Relaxed structures from a DFT study of the gas-phase insertion TiBr4 + SiCl2 → Ti(SiBrCl2)Br3

They can include metastable forms and fragments. Learned potentials proposed many of the starting structures.

A free molecule (4 Br, 2 Cl, 1 Si and 1 Ti atoms, singlet), relaxed in ωB97X-D3(BJ):
8
pbc="F F F"
Ti 0.434 1.3 0.442
Br -0.175 0.977 2.637
Br 2.636 1.004 -0.153
Br -0.952 2.47 -0.975
Cl 0.067 -1.177 -2.325
Si -0.288 -0.955 -0.333
Cl 0.718 -2.413 0.671
Br -2.439 -1.205 0.037
